Relaxed structures from a DFT study of gaseous SbHCl2; name: dichlorohydridoantimony

They can include metastable forms and fragments. An ion may have rearranged or come apart. Learned potentials proposed many of the starting structures.

The neutral form of SbHCl2 (2 Cl, 1 H and 1 Sb atoms, singlet), relaxed in ωB97X-D3(BJ):
4
pbc="F F F"
Sb -0.642 -0.124 -0.531
H 0.821 -0.891 -0.952
Cl 0.392 1.934 -0.175
Cl -0.571 -0.919 1.658

The cation of SbHCl2 (2 Cl, 1 H and 1 Sb atoms, charge +1, doublet), relaxed in ωB97X-D3(BJ):
4
pbc="F F F"
Sb -1.39 -0.746 -0.064
H 0.934 1.319 -0.355
Cl 0.542 0.556 -1.32
Cl -0.085 -1.129 1.739

The anion of SbHCl2 (2 Cl, 1 H and 1 Sb atoms, charge -1, doublet), relaxed in ωB97X-D3(BJ):
4
pbc="F F F"
Sb -0.538 0.11 0.023
H 1.122 -0.241 -0.059
Cl 0.002 1.899 -1.789
Cl -0.586 -1.768 1.825
